Relaxed point defects in Hf7TiO16 (P1)

Each is one defect in a periodic cell, named by the atoms that it adds and removes. Nearby atoms may have rearranged, and its site needn't be the most stable one. Unless it was free, the lattice is the bulk crystal's, which may come from another functional.

One O vacancy (Hf28O63Ti4, charge +2), loosely relaxed in r2SCAN:
95
Lattice="-7.1286 7.116 0.0015 0.0539 -0.0735 -10.4868 -10.5281 -3.6109 -5.2453" pbc="T T T"
O -10.58 -2.17 -14.402
O -14.486 1.684 -14.392
O -12.55 -0.274 -14.134
O -9.448 0.028 -13.682
O -13.003 3.531 -13.708
Hf -12.465 1.611 -13.124
Hf -8.891 -1.781 -13.011
Hf -5.238 -1.87 -12.8
Hf -8.833 1.734 -12.768
O -10.793 2.271 -12.252
O -7.173 -1.215 -12.224
O -10.515 -1.858 -11.801
O -10.558 5.23 -11.846
O -14.065 1.671 -11.729
O -7.01 1.714 -11.747
O -15.78 3.547 -11.655
O -12.19 -0.038 -11.466
O -5.106 -0.007 -11.478
O -8.751 3.54 -11.509
O -2.125 0.449 -11.066
O -12.609 3.994 -11.084
O -9.103 0.368 -11.048
Hf -10.547 -3.594 -10.519
Hf -14.042 -0.088 -10.452
Hf -6.993 -0.062 -10.47
Hf -10.63 3.531 -10.507
Hf -14.272 3.368 -10.153
Ti -10.678 -0.093 -10.126
Ti -3.667 -0.08 -10.104
Hf -7.196 3.371 -10.139
O -7.675 -1.777 -9.621
O -11.205 1.752 -9.635
O -4.176 1.756 -9.615
O -7.575 5.384 -9.551
O -10.759 -1.929 -9.251
O -10.798 5.2 -9.231
O -14.357 1.525 -9.121
O -7.288 1.527 -9.145
O -5.488 -0.251 -8.897
O -12.541 -0.217 -8.903
O -16.127 3.348 -8.878
O -9.039 3.377 -8.885
O -2.417 0.052 -8.469
O -12.978 3.557 -8.464
O -9.515 0.047 -8.449
O -5.94 3.509 -8.413
Hf -8.977 -1.874 -7.927
Hf -12.475 1.602 -7.869
Hf -9.001 5.217 -7.89
Hf -5.421 1.567 -7.849
Hf -5.302 -1.842 -7.573
Hf -1.81 1.745 -7.516
Hf -8.833 1.753 -7.536
Hf -5.402 5.137 -7.402
O -7.276 -1.344 -6.957
O -10.793 2.292 -6.982
O -7.269 5.886 -7.032
O -3.751 2.28 -6.938
O -10.601 -1.824 -6.598
O -10.6 5.276 -6.566
O -7.022 1.66 -6.545
O -14.055 1.797 -6.514
O -12.303 0.012 -6.275
O -5.231 -0.026 -6.281
O -8.695 3.555 -6.231
O -15.891 3.453 -6.031
O -9.067 0.411 -5.829
O -1.988 0.429 -5.849
O -12.659 4.017 -5.79
O -5.633 3.979 -5.755
Hf -7.097 -0.045 -5.269
Hf -10.586 3.497 -5.258
Hf -10.749 -0.176 -4.931
Hf -3.674 -0.149 -4.919
Ti -14.182 3.467 -4.937
Ti -7.236 3.482 -4.804
O -11.289 1.8 -4.381
O -7.76 5.344 -4.424
O -7.785 -1.962 -4.284
O -4.168 1.81 -4.319
O -10.858 5.126 -3.95
O -7.291 1.63 -3.946
O -5.556 -0.211 -3.67
O -9.071 3.343 -3.669
O -2.405 0.045 -3.214
O -6.09 3.644 -3.175
Hf -9.041 5.188 -2.672
Hf -5.488 1.669 -2.65
Hf -1.913 1.803 -2.362
Hf -5.381 5.359 -2.248
O -3.825 2.416 -1.756
O -7.381 5.891 -1.786
O -5.589 4.065 -0.585
Hf -0.216 0.01 -0.132
Hf -3.647 3.623 -0.009

One O vacancy (Hf28O63Ti4), loosely relaxed in r2SCAN:
95
Lattice="-7.1286 7.116 0.0015 0.0539 -0.0735 -10.4868 -10.5281 -3.6109 -5.2453" pbc="T T T"
O -10.681 -2.129 -14.403
O -14.397 1.574 -14.422
O -12.538 -0.279 -14.134
O -9.429 -0.033 -13.671
O -13.032 3.536 -13.66
Hf -8.848 -2.041 -13.116
Hf -12.473 1.601 -13.13
Hf -5.249 -1.868 -12.784
Hf -8.851 1.685 -12.806
O -10.796 2.264 -12.254
O -7.207 -1.286 -12.215
O -10.472 -1.87 -11.821
O -14.077 1.683 -11.772
O -7.022 1.682 -11.776
O -10.551 5.223 -11.84
O -12.193 -0.039 -11.471
O -5.117 -0.033 -11.464
O -15.798 3.524 -11.544
O -8.745 3.526 -11.518
O -12.593 3.992 -11.055
O -9.119 0.42 -11.001
O -2.085 0.429 -11.016
Hf -10.542 -3.598 -10.519
Hf -14.069 -0.084 -10.489
Hf -6.996 -0.085 -10.485
Hf -10.612 3.521 -10.507
Ti -10.669 -0.096 -10.124
Ti -3.636 -0.093 -10.09
Hf -14.265 3.369 -10.141
Hf -7.199 3.36 -10.141
O -7.678 -1.779 -9.606
O -11.232 1.749 -9.637
O -4.182 1.755 -9.627
O -7.654 5.345 -9.579
O -10.745 -1.939 -9.234
O -14.345 1.524 -9.153
O -7.28 1.518 -9.156
O -10.787 5.183 -9.227
O -5.487 -0.255 -8.884
O -12.557 -0.244 -8.899
O -16.123 3.334 -8.864
O -9.053 3.346 -8.89
O -9.537 0.045 -8.426
O -2.456 0.052 -8.431
O -5.951 3.547 -8.419
O -13.001 3.556 -8.433
Hf -8.964 -1.896 -7.911
Hf -12.481 1.587 -7.871
Hf -5.42 1.585 -7.863
Hf -9.008 5.205 -7.886
Hf -5.367 5.296 -7.574
Hf -5.328 -1.852 -7.514
Hf -1.77 1.746 -7.519
Hf -8.843 1.753 -7.528
O -7.308 5.923 -7.054
O -7.282 -1.267 -6.997
O -10.813 2.311 -6.985
O -3.75 2.298 -6.962
O -10.562 -1.835 -6.561
O -14.072 1.731 -6.554
O -7.021 1.725 -6.564
O -10.598 5.312 -6.547
O -12.275 0 -6.275
O -5.229 0.009 -6.269
O -8.726 3.58 -6.238
O -15.843 3.494 -6.121
O -9.067 0.467 -5.825
O -1.99 0.476 -5.821
O -5.659 4.046 -5.773
O -12.689 4.075 -5.744
Hf -7.09 -0.019 -5.252
Hf -10.644 3.521 -5.255
Hf -10.72 -0.169 -4.897
Hf -3.672 -0.14 -4.912
Ti -7.213 3.498 -4.882
Ti -14.339 3.459 -4.827
O -7.75 -1.768 -4.374
O -11.282 1.805 -4.371
O -4.199 1.826 -4.35
O -7.767 5.349 -4.42
O -7.277 1.647 -3.969
O -10.854 5.14 -3.929
O -9.091 3.338 -3.664
O -5.532 -0.193 -3.64
O -2.4 0.049 -3.196
O -6.069 3.639 -3.185
Hf -5.487 1.676 -2.652
Hf -9.022 5.172 -2.658
Hf -1.867 1.785 -2.331
Hf -5.383 5.334 -2.275
O -3.8 2.365 -1.763
O -7.362 5.888 -1.759
O -5.588 4.042 -0.589
Hf -0.093 -0.004 -0.052
Hf -3.616 3.595 -0.022

One O vacancy (Hf28O63Ti4, charge +1, atomic moments summing to 0.6 μB), loosely relaxed in r2SCAN:
95
Lattice="-7.1286 7.116 0.0015 0.0539 -0.0735 -10.4868 -10.5281 -3.6109 -5.2453" pbc="T T T"
O -10.636 -2.157 -14.415
O -14.419 1.593 -14.401
O -12.532 -0.283 -14.137
O -9.42 -0.032 -13.673
O -13.026 3.532 -13.676
Hf -8.851 -1.957 -13.083
Hf -12.471 1.602 -13.132
Hf -5.245 -1.873 -12.794
Hf -8.846 1.695 -12.794
O -10.794 2.264 -12.257
O -7.196 -1.255 -12.223
O -10.479 -1.867 -11.826
O -7.018 1.694 -11.772
O -10.554 5.223 -11.848
O -14.062 1.679 -11.745
O -15.786 3.532 -11.564
O -12.187 -0.044 -11.471
O -5.113 -0.023 -11.47
O -8.747 3.53 -11.52
O -2.113 0.434 -11.053
O -12.6 3.997 -11.064
O -9.113 0.412 -11.017
Hf -10.54 -3.594 -10.518
Hf -14.052 -0.085 -10.471
Hf -6.996 -0.074 -10.483
Hf -10.619 3.522 -10.512
Ti -10.676 -0.09 -10.138
Ti -3.657 -0.092 -10.095
Hf -14.262 3.368 -10.135
Hf -7.197 3.359 -10.148
O -7.671 -1.774 -9.615
O -11.23 1.754 -9.639
O -4.175 1.751 -9.623
O -7.622 5.357 -9.572
O -10.746 -1.925 -9.259
O -7.278 1.521 -9.156
O -10.792 5.189 -9.23
O -14.353 1.522 -9.131
O -5.482 -0.254 -8.891
O -12.549 -0.231 -8.905
O -9.047 3.358 -8.892
O -16.121 3.35 -8.848
O -2.431 0.047 -8.455
O -9.527 0.055 -8.441
O -5.951 3.53 -8.414
O -12.985 3.556 -8.439
Hf -8.97 -1.863 -7.929
Hf -12.474 1.593 -7.868
Hf -5.418 1.577 -7.856
Hf -8.999 5.208 -7.889
Hf -5.311 -1.846 -7.543
Hf -1.78 1.741 -7.524
Hf -8.832 1.756 -7.535
Hf -5.373 5.215 -7.488
O -7.281 5.91 -7.053
O -7.274 -1.312 -6.985
O -10.799 2.3 -6.982
O -3.746 2.292 -6.954
O -10.581 -1.841 -6.594
O -7.017 1.694 -6.561
O -10.597 5.291 -6.557
O -14.06 1.771 -6.525
O -12.282 0.003 -6.277
O -5.228 -0.011 -6.274
O -8.706 3.57 -6.239
O -15.879 3.449 -6.03
O -9.063 0.436 -5.833
O -1.984 0.452 -5.84
O -12.674 4.035 -5.756
O -5.64 4.022 -5.776
Hf -7.092 -0.039 -5.256
Hf -10.609 3.506 -5.258
Hf -10.725 -0.179 -4.912
Hf -3.669 -0.146 -4.918
Ti -14.257 3.454 -4.894
Ti -7.218 3.493 -4.847
O -7.749 -1.832 -4.36
O -11.268 1.796 -4.37
O -7.754 5.344 -4.427
O -4.18 1.817 -4.34
O -7.278 1.639 -3.966
O -10.852 5.129 -3.942
O -5.534 -0.201 -3.65
O -9.073 3.336 -3.673
O -2.392 0.044 -3.213
O -6.074 3.642 -3.186
Hf -5.486 1.671 -2.653
Hf -9.033 5.173 -2.669
Hf -1.891 1.794 -2.355
Hf -5.379 5.343 -2.257
O -3.809 2.388 -1.765
O -7.373 5.882 -1.778
O -5.584 4.045 -0.587
Hf -0.185 -0.003 -0.105
Hf -3.624 3.602 -0.015

One O vacancy (Hf28O63Ti4, charge +2), loosely relaxed in HSE06:
95
Lattice="-7.1286 7.116 0.0015 0.0539 -0.0735 -10.4868 -10.5281 -3.6109 -5.2453" pbc="T T T"
O -10.566 -2.159 -14.426
O -14.48 1.688 -14.388
O -12.549 -0.267 -14.128
O -9.426 0.029 -13.688
O -12.993 3.53 -13.709
Hf -12.467 1.616 -13.124
Hf -8.892 -1.782 -13.015
Hf -5.249 -1.868 -12.8
Hf -8.842 1.744 -12.772
O -7.175 -1.222 -12.213
O -10.792 2.256 -12.242
O -10.569 5.195 -11.876
O -10.52 -1.895 -11.835
O -7.022 1.702 -11.759
O -14.07 1.65 -11.73
O -15.778 3.536 -11.649
O -12.186 -0.052 -11.451
O -5.103 -0.017 -11.467
O -8.755 3.535 -11.504
O -2.137 0.429 -11.065
O -12.612 3.982 -11.086
O -9.116 0.353 -11.049
Hf -10.548 -3.581 -10.53
Hf -6.986 -0.058 -10.473
Hf -10.635 3.544 -10.513
Hf -14.034 -0.087 -10.444
Ti -10.669 -0.054 -10.118
Ti -3.661 -0.047 -10.091
Hf -14.275 3.377 -10.149
Hf -7.2 3.383 -10.137
O -7.663 -1.774 -9.615
O -11.193 1.749 -9.629
O -4.162 1.748 -9.608
O -7.57 5.387 -9.546
O -10.745 -1.903 -9.277
O -7.285 1.54 -9.16
O -10.788 5.221 -9.247
O -14.352 1.537 -9.129
O -12.545 -0.207 -8.893
O -5.493 -0.245 -8.889
O -16.129 3.359 -8.87
O -9.04 3.39 -8.88
O -9.511 0.061 -8.455
O -2.414 0.059 -8.469
O -12.966 3.557 -8.466
O -5.929 3.506 -8.415
Hf -8.982 -1.854 -7.945
Hf -12.479 1.608 -7.863
Hf -9.006 5.23 -7.896
Hf -5.425 1.567 -7.849
Hf -5.317 -1.839 -7.569
Hf -1.817 1.749 -7.512
Hf -8.837 1.764 -7.537
Hf -5.405 5.131 -7.396
O -7.281 -1.36 -6.951
O -10.795 2.287 -6.972
O -7.271 5.872 -7.023
O -3.752 2.274 -6.925
O -10.609 -1.844 -6.62
O -7.03 1.623 -6.578
O -10.611 5.256 -6.578
O -14.062 1.772 -6.525
O -12.303 0.002 -6.272
O -5.233 -0.032 -6.278
O -8.695 3.541 -6.216
O -15.888 3.428 -6.003
O -1.989 0.417 -5.851
O -9.069 0.399 -5.837
O -12.677 4.001 -5.783
O -5.645 3.967 -5.752
Hf -7.103 -0.035 -5.277
Hf -10.583 3.497 -5.258
Hf -10.748 -0.169 -4.929
Hf -3.679 -0.138 -4.916
Ti -14.182 3.481 -4.914
Ti -7.229 3.522 -4.789
O -11.276 1.797 -4.372
O -7.745 5.339 -4.418
O -7.774 -1.974 -4.274
O -4.161 1.81 -4.307
O -7.28 1.655 -3.967
O -10.855 5.139 -3.965
O -5.561 -0.203 -3.666
O -9.073 3.356 -3.662
O -2.393 0.046 -3.219
O -6.083 3.65 -3.175
Hf -5.496 1.674 -2.652
Hf -9.049 5.195 -2.674
Hf -1.926 1.807 -2.362
Hf -5.383 5.363 -2.243
O -7.382 5.883 -1.782
O -3.827 2.402 -1.747
O -5.588 4.052 -0.586
Hf -0.211 0.008 -0.141
Hf -3.646 3.63 -0.014

One O vacancy (Hf28O63Ti4, charge +1, atomic moments summing to 0.8 μB), loosely relaxed in HSE06:
95
Lattice="-7.1286 7.116 0.0015 0.0539 -0.0735 -10.4868 -10.5281 -3.6109 -5.2453" pbc="T T T"
O -10.565 -2.16 -14.469
O -14.462 1.563 -14.324
O -12.518 -0.287 -14.132
O -9.444 0.011 -13.664
O -12.956 3.514 -13.695
Hf -8.846 -1.836 -13.081
Hf -12.469 1.615 -13.138
Hf -5.252 -1.891 -12.82
Hf -8.844 1.73 -12.779
O -7.174 -1.221 -12.22
O -10.79 2.244 -12.236
O -10.498 -1.945 -11.904
O -10.567 5.173 -11.899
O -7.018 1.686 -11.759
O -14.035 1.66 -11.693
O -15.756 3.522 -11.637
O -5.093 -0.023 -11.453
O -8.748 3.522 -11.51
O -12.17 -0.076 -11.445
O -2.168 0.435 -11.083
O -12.609 4.006 -11.066
O -9.119 0.383 -11.026
Hf -10.532 -3.573 -10.557
Hf -6.971 -0.069 -10.475
Hf -10.628 3.549 -10.523
Hf -3.581 3.543 -10.482
Hf -14.024 -0.09 -10.438
Ti -3.68 -0.057 -10.072
Ti -10.67 -0.011 -10.12
Hf -14.264 3.369 -10.137
Hf -7.2 3.363 -10.137
O -7.674 -1.77 -9.633
O -11.232 1.77 -9.63
O -4.167 1.755 -9.589
O -7.613 5.359 -9.582
O -10.719 -1.879 -9.33
O -10.764 5.221 -9.259
O -7.28 1.519 -9.155
O -14.36 1.528 -9.108
O -12.545 -0.201 -8.88
O -5.478 -0.249 -8.88
O -16.124 3.364 -8.856
O -9.048 3.367 -8.887
O -2.379 0.057 -8.486
O -12.979 3.557 -8.456
O -9.528 0.085 -8.447
O -5.985 3.503 -8.39
Hf -8.992 -1.823 -7.98
Hf -8.985 5.22 -7.905
Hf -12.488 1.612 -7.847
Hf -5.435 1.566 -7.834
Hf -5.315 -1.862 -7.51
Hf -1.801 1.743 -7.52
Hf -8.825 1.774 -7.52
Hf -5.359 5.13 -7.408
O -7.244 5.875 -7.061
O -7.29 -1.361 -6.971
O -10.794 2.291 -6.984
O -3.751 2.282 -6.928
O -10.613 -1.871 -6.655
O -7.028 1.651 -6.561
O -10.565 5.313 -6.583
O -14.067 1.768 -6.505
O -12.295 -0.003 -6.266
O -5.239 -0.025 -6.267
O -8.7 3.553 -6.228
O -15.946 3.376 -5.951
O -1.974 0.43 -5.854
O -9.069 0.413 -5.839
O -12.589 4.068 -5.79
O -5.626 3.968 -5.746
Hf -7.107 -0.057 -5.252
Hf -10.635 3.512 -5.271
Ti -14.27 3.431 -4.96
Hf -10.734 -0.171 -4.925
Hf -3.666 -0.14 -4.928
Ti -7.236 3.515 -4.816
O -11.265 1.791 -4.374
O -7.728 5.331 -4.444
O -7.778 -1.82 -4.317
O -4.143 1.812 -4.304
O -7.28 1.64 -3.958
O -10.828 5.154 -3.968
O -5.528 -0.195 -3.652
O -9.069 3.349 -3.666
O -2.362 0.046 -3.238
O -6.084 3.642 -3.17
Hf -5.493 1.675 -2.654
Hf -9.046 5.181 -2.691
Hf -1.937 1.804 -2.366
Hf -5.399 5.349 -2.237
O -7.388 5.869 -1.796
O -3.828 2.399 -1.746
O -5.586 4.034 -0.576
Hf -0.256 -0.001 -0.138

One O vacancy (Hf28O63Ti4), loosely relaxed in HSE06:
95
Lattice="-7.1286 7.116 0.0015 0.0539 -0.0735 -10.4868 -10.5281 -3.6109 -5.2453" pbc="T T T"
O -10.67 -2.123 -14.423
O -14.396 1.583 -14.424
O -12.536 -0.274 -14.129
O -9.416 -0.03 -13.674
O -13.028 3.536 -13.659
Hf -8.845 -2.031 -13.115
Hf -12.475 1.605 -13.133
Hf -5.254 -1.867 -12.782
Hf -8.863 1.693 -12.809
O -7.204 -1.292 -12.203
O -10.798 2.248 -12.245
O -10.477 -1.906 -11.853
O -10.559 5.185 -11.871
O -14.085 1.662 -11.78
O -7.032 1.663 -11.789
O -12.188 -0.052 -11.458
O -15.797 3.516 -11.545
O -8.745 3.519 -11.514
O -5.113 -0.047 -11.449
O -12.595 3.98 -11.055
O -9.131 0.409 -10.997
O -2.101 0.412 -11.017
Hf -10.543 -3.588 -10.532
Hf -14.063 -0.085 -10.484
Hf -6.985 -0.083 -10.48
Hf -10.613 3.532 -10.516
Ti -10.662 -0.056 -10.111
Ti -3.629 -0.062 -10.073
Hf -14.267 3.38 -10.137
Hf -7.2 3.369 -10.139
O -7.669 -1.777 -9.601
O -11.22 1.748 -9.631
O -4.167 1.748 -9.619
O -7.639 5.348 -9.57
O -10.733 -1.915 -9.259
O -14.342 1.536 -9.166
O -7.275 1.53 -9.168
O -10.769 5.203 -9.247
O -12.562 -0.234 -8.891
O -5.487 -0.249 -8.872
O -16.125 3.347 -8.858
O -9.051 3.357 -8.884
O -9.535 0.057 -8.428
O -2.447 0.057 -8.434
O -5.938 3.545 -8.421
O -12.991 3.556 -8.435
Hf -8.972 -1.878 -7.925
Hf -12.486 1.591 -7.868
Hf -5.425 1.586 -7.859
Hf -9.009 5.214 -7.89
Hf -5.366 5.293 -7.573
Hf -5.347 -1.85 -7.504
Hf -1.773 1.749 -7.517
Hf -8.846 1.762 -7.523
O -7.301 5.909 -7.051
O -7.291 -1.279 -6.99
O -10.815 2.306 -6.977
O -3.748 2.289 -6.952
O -10.576 -1.856 -6.581
O -14.082 1.696 -6.578
O -7.028 1.696 -6.587
O -10.607 5.297 -6.56
O -12.277 -0.009 -6.27
O -5.234 0.003 -6.26
O -8.726 3.572 -6.226
O -15.845 3.472 -6.1
O -9.071 0.457 -5.828
O -1.989 0.463 -5.826
O -5.67 4.023 -5.764
O -12.693 4.067 -5.74
Hf -7.098 -0.007 -5.257
Hf -10.647 3.523 -5.252
Hf -10.721 -0.161 -4.891
Hf -3.674 -0.13 -4.909
Ti -7.205 3.533 -4.868
Ti -14.348 3.485 -4.804
O -7.741 -1.771 -4.366
O -11.274 1.801 -4.362
O -7.749 5.344 -4.418
O -4.189 1.825 -4.34
O -7.268 1.668 -3.985
O -10.851 5.153 -3.943
O -9.095 3.347 -3.657
O -5.535 -0.184 -3.633
O -2.387 0.047 -3.202
O -6.067 3.645 -3.186
Hf -5.492 1.685 -2.657
Hf -9.027 5.174 -2.662
Hf -1.883 1.789 -2.336
Hf -5.386 5.338 -2.274
O -3.803 2.352 -1.755
O -7.364 5.879 -1.755
O -5.589 4.03 -0.591
Hf -0.096 -0.006 -0.06
Hf -3.619 3.602 -0.029
